Relaxed structures from a DFT study of CH3CH(CH)NC(CH3)NCH(CH)CH3 adsorbed on Co(0001)

They can include metastable forms and reference structures, such as a clean host or a free molecule. Learned potentials proposed many of the starting structures, and made any amorphous part.

A slab (C8Co100H13N2, net moment 163.3 μB), relaxed in rev-vdW-DF2 with the first 50 atoms held:
123
Lattice="12.3913 0 0 -6.1956 10.7311 0 0 0 25" pbc="T T F"
Co 0 1.431 6
Co 2.478 1.431 6
Co 4.956 1.431 6
Co 7.435 1.431 6
Co 9.913 1.431 6
Co -1.239 3.577 6
Co 1.239 3.577 6
Co 3.717 3.577 6
Co 6.196 3.577 6
Co 8.674 3.577 6
Co -2.478 5.723 6
Co 0 5.723 6
Co 2.478 5.723 6
Co 4.957 5.723 6
Co 7.435 5.723 6
Co -3.717 7.87 6
Co -1.239 7.87 6
Co 1.239 7.87 6
Co 3.717 7.87 6
Co 6.196 7.87 6
Co -4.957 10.016 6
Co -2.478 10.016 6
Co 0 10.016 6
Co 2.478 10.016 6
Co 4.957 10.016 6
Co 1.239 0.715 8.001
Co 3.717 0.715 8.001
Co 6.196 0.715 8.001
Co 8.674 0.715 8.001
Co 11.152 0.715 8.001
Co 0 2.862 8.001
Co 2.478 2.862 8.001
Co 4.957 2.862 8.001
Co 7.435 2.862 8.001
Co 9.913 2.862 8.001
Co -1.239 5.008 8.001
Co 1.239 5.008 8.001
Co 3.717 5.008 8.001
Co 6.196 5.008 8.001
Co 8.674 5.008 8.001
Co -2.478 7.154 8.001
Co 0 7.154 8.001
Co 2.478 7.154 8.001
Co 4.957 7.154 8.001
Co 7.435 7.154 8.001
Co -3.717 9.3 8.001
Co -1.239 9.3 8.001
Co 1.239 9.3 8.001
Co 3.717 9.3 8.001
Co 6.196 9.3 8.001
Co 2.478 1.423 10.048
Co 4.966 1.432 10.014
Co 7.441 1.43 10.041
Co 9.916 1.426 10.044
Co 1.233 3.58 10.047
Co 3.724 3.58 10.027
Co 6.2 3.578 10.042
Co 8.676 3.577 10.036
Co -2.481 5.736 10.027
Co 2.485 5.731 10.014
Co 4.961 5.724 10.043
Co 7.432 5.719 10.04
Co -3.707 7.859 10.025
Co 1.239 7.869 10.029
Co 3.722 7.873 10.041
Co 6.198 7.869 10.036
Co -4.96 10.024 10.05
Co -0.002 10.016 10.031
Co 2.479 10.015 10.037
Co 4.954 10.02 10.043
Co 0.01 1.437 10.085
Co -1.233 3.571 10.052
Co 0.007 5.741 10.059
Co -1.227 7.876 10.07
Co -2.459 10.013 10.059
Co 3.709 0.741 12.017
Co 6.184 0.721 11.965
Co 8.664 0.707 11.982
Co 11.143 0.71 11.989
Co 9.877 2.841 11.982
Co 2.508 2.878 11.955
Co 4.953 2.853 11.971
Co 7.425 2.858 11.984
Co -1.26 4.953 11.981
Co 1.256 4.986 12.012
Co 3.707 5.01 11.971
Co 6.187 5.002 11.989
Co 8.662 4.999 11.968
Co -2.501 7.144 11.997
Co 2.479 7.144 11.963
Co 4.949 7.146 11.985
Co 7.42 7.146 11.967
Co -3.781 9.306 11.974
Co 1.239 9.303 11.965
Co 3.704 9.295 11.982
Co 6.159 9.278 11.981
Co 1.248 0.695 12.053
Co -0.014 2.879 12.054
Co 0.031 7.168 12.055
Co -1.215 9.314 12.061
C 0.014 4.519 13.409
C -3.509 10.618 13.404
N -0.72 6.825 13.826
N -1.9 8.808 13.827
H 1.896 0.507 13.93
H 0.155 3.524 13.935
C -0.286 5.563 14.484
C -1.559 7.668 14.464
C -2.788 9.808 14.481
H 5.013 0.486 14.835
H 1.761 6.219 14.754
H -1.107 5.164 15.108
H -3.57 9.289 15.066
C 0.942 5.821 15.372
C -1.968 10.71 15.415
H -2.932 6.534 15.654
H 1.28 4.881 15.833
C -2.144 7.293 15.802
H 3.58 0.744 15.869
H 0.719 6.544 16.171
H -1.494 10.127 16.22
H -2.591 8.146 16.316
H -1.385 6.861 16.464

A slab (C8Co100H13N2, net moment 163.5 μB), relaxed in rev-vdW-DF2 with the first 50 atoms held:
123
Lattice="12.3913 0 0 -6.1956 10.7311 0 0 0 25" pbc="T T F"
Co 0 1.431 6
Co 2.478 1.431 6
Co 4.956 1.431 6
Co 7.435 1.431 6
Co 9.913 1.431 6
Co -1.239 3.577 6
Co 1.239 3.577 6
Co 3.717 3.577 6
Co 6.196 3.577 6
Co 8.674 3.577 6
Co -2.478 5.723 6
Co 0 5.723 6
Co 2.478 5.723 6
Co 4.957 5.723 6
Co 7.435 5.723 6
Co -3.717 7.87 6
Co -1.239 7.87 6
Co 1.239 7.87 6
Co 3.717 7.87 6
Co 6.196 7.87 6
Co -4.957 10.016 6
Co -2.478 10.016 6
Co 0 10.016 6
Co 2.478 10.016 6
Co 4.957 10.016 6
Co 1.239 0.715 8.001
Co 3.717 0.715 8.001
Co 6.196 0.715 8.001
Co 8.674 0.715 8.001
Co 11.152 0.715 8.001
Co 0 2.862 8.001
Co 2.478 2.862 8.001
Co 4.957 2.862 8.001
Co 7.435 2.862 8.001
Co 9.913 2.862 8.001
Co -1.239 5.008 8.001
Co 1.239 5.008 8.001
Co 3.717 5.008 8.001
Co 6.196 5.008 8.001
Co 8.674 5.008 8.001
Co -2.478 7.154 8.001
Co 0 7.154 8.001
Co 2.478 7.154 8.001
Co 4.957 7.154 8.001
Co 7.435 7.154 8.001
Co -3.717 9.3 8.001
Co -1.239 9.3 8.001
Co 1.239 9.3 8.001
Co 3.717 9.3 8.001
Co 6.196 9.3 8.001
Co 2.479 1.43 10.045
Co 4.96 1.432 10.039
Co 7.44 1.447 10.048
Co 9.914 1.424 10.038
Co -1.222 3.582 10.019
Co 1.25 3.581 10.04
Co 3.722 3.577 10.039
Co 0.005 5.73 10.039
Co 2.486 5.727 10.036
Co 4.973 5.719 10.044
Co -3.707 7.879 10.022
Co -1.232 7.869 10.039
Co 1.243 7.872 10.042
Co 3.72 7.874 10.025
Co 6.192 7.874 10.038
Co -2.47 10.021 10.039
Co 0.007 10.018 10.037
Co 2.483 10.017 10.026
Co -0.001 1.428 10.058
Co 6.204 3.58 10.062
Co 8.658 3.577 10.062
Co -2.495 5.713 10.052
Co 7.427 5.71 10.063
Co -4.958 10.016 10.057
Co 4.965 10.02 10.064
Co 1.238 0.716 11.986
Co 3.717 0.718 11.987
Co 6.189 0.707 11.974
Co 8.648 0.686 12.016
Co 11.156 0.737 12.037
Co 4.94 2.849 11.977
Co 0.032 2.887 11.972
Co 2.482 2.859 11.987
Co 9.974 2.894 11.954
Co -1.213 5.023 11.967
Co 1.247 5.018 11.984
Co 3.705 5.004 11.97
Co 6.147 4.985 12.044
Co 4.919 7.148 12.007
Co -2.457 7.167 11.967
Co 0.01 7.161 11.989
Co 2.485 7.151 11.977
Co 7.486 7.186 11.965
Co -3.681 9.314 11.973
Co -1.229 9.301 11.984
Co 1.239 9.307 11.977
Co 3.683 9.282 11.954
Co 6.216 9.296 12.038
Co 7.396 2.836 12.052
Co 8.698 5.016 12.088
C 9.739 1.533 13.354
C 6.187 7.682 13.357
N 8.221 3.43 13.756
N 7.027 5.408 13.756
H 10.512 0.89 13.883
H 6.025 8.676 13.884
C 9.105 2.427 14.42
C 7.932 4.605 14.369
C 6.578 6.663 14.428
H 4.572 5.926 14.789
H 7.453 1.121 14.924
H 9.936 2.939 14.94
H 7.408 7.096 15.015
C 8.288 1.62 15.438
C 5.403 6.354 15.369
H -3.209 5.954 15.468
C 8.589 5.044 15.651
H 8.92 0.853 15.908
H 5.055 7.28 15.851
H 9.261 4.285 16.059
H 7.883 2.274 16.226
H 5.694 5.639 16.154
H 7.838 5.28 16.417

A slab (C8Co100H13N2, net moment 162.6 μB), relaxed in rev-vdW-DF2 with the first 50 atoms held:
123
Lattice="12.3913 0 0 -6.1956 10.7311 0 0 0 25" pbc="T T F"
Co 0 1.431 6
Co 2.478 1.431 6
Co 4.956 1.431 6
Co 7.435 1.431 6
Co 9.913 1.431 6
Co -1.239 3.577 6
Co 1.239 3.577 6
Co 3.717 3.577 6
Co 6.196 3.577 6
Co 8.674 3.577 6
Co -2.478 5.723 6
Co 0 5.723 6
Co 2.478 5.723 6
Co 4.957 5.723 6
Co 7.435 5.723 6
Co -3.717 7.87 6
Co -1.239 7.87 6
Co 1.239 7.87 6
Co 3.717 7.87 6
Co 6.196 7.87 6
Co -4.957 10.016 6
Co -2.478 10.016 6
Co 0 10.016 6
Co 2.478 10.016 6
Co 4.957 10.016 6
Co 1.239 0.715 8.001
Co 3.717 0.715 8.001
Co 6.196 0.715 8.001
Co 8.674 0.715 8.001
Co 11.152 0.715 8.001
Co 0 2.862 8.001
Co 2.478 2.862 8.001
Co 4.957 2.862 8.001
Co 7.435 2.862 8.001
Co 9.913 2.862 8.001
Co -1.239 5.008 8.001
Co 1.239 5.008 8.001
Co 3.717 5.008 8.001
Co 6.196 5.008 8.001
Co 8.674 5.008 8.001
Co -2.478 7.154 8.001
Co 0 7.154 8.001
Co 2.478 7.154 8.001
Co 4.957 7.154 8.001
Co 7.435 7.154 8.001
Co -3.717 9.3 8.001
Co -1.239 9.3 8.001
Co 1.239 9.3 8.001
Co 3.717 9.3 8.001
Co 6.196 9.3 8.001
Co -0.001 1.431 10.034
Co 2.487 1.434 10.029
Co 7.434 1.438 10.046
Co 9.915 1.436 10.039
Co -1.244 3.578 10.046
Co 1.234 3.577 10.043
Co 3.713 3.58 10.02
Co -2.482 5.722 10.04
Co -0.001 5.723 10.048
Co 2.477 5.724 10.048
Co 7.43 5.721 10.025
Co -3.722 7.878 10.035
Co -1.239 7.869 10.047
Co 1.242 7.867 10.045
Co 6.197 7.87 10.042
Co -4.945 10.009 10.033
Co -2.487 10.013 10.049
Co -0.007 10.009 10.02
Co 2.474 10.016 10.033
Co 4.95 10.017 10.023
Co 4.942 1.427 10.058
Co 6.19 3.569 10.056
Co 8.664 3.573 10.065
Co 4.953 5.731 10.052
Co 3.724 7.867 10.057
Co 1.22 0.726 11.953
Co 3.712 0.706 12.028
Co 6.247 0.729 11.987
Co 8.697 0.708 11.975
Co 11.153 0.708 11.972
Co -0.002 2.86 11.983
Co 2.484 2.868 11.967
Co 4.958 2.867 12.039
Co 7.426 2.851 12.038
Co 9.915 2.863 11.991
Co -1.24 5.009 11.987
Co 1.242 5.006 11.989
Co 3.727 4.995 11.977
Co 6.2 5.007 11.966
Co 8.662 5.021 11.977
Co -2.474 7.143 11.97
Co 7.447 7.145 12.004
Co 0.007 7.158 11.987
Co 2.483 7.152 11.989
Co 4.968 7.167 12.041
Co -3.715 9.285 12.017
Co -1.217 9.307 11.981
Co 1.24 9.308 11.97
Co 3.702 9.316 11.973
Co 6.176 9.328 11.993
C 6.536 8.092 13.436
C 5.822 1.907 13.477
N 3.973 0.339 13.901
N -3.907 9.512 13.917
H 6.612 2.496 14.016
H 5.691 7.557 13.959
C 5.021 1.153 14.548
C -4.959 8.68 14.536
C -3.146 10.373 14.599
H -3.659 6.962 14.785
H 0.213 10.238 14.795
H 4.542 1.924 15.191
H 6.785 9.313 15.178
C 5.971 0.307 15.412
C -4.357 7.556 15.396
H 6.791 0.934 15.795
H 7.238 6.887 15.755
C -3.361 10.618 16.07
H -3.821 7.951 16.27
H -4.426 10.524 16.318
H -0.737 10.586 16.271
H 3.165 0.893 16.352
H -2.812 9.893 16.688
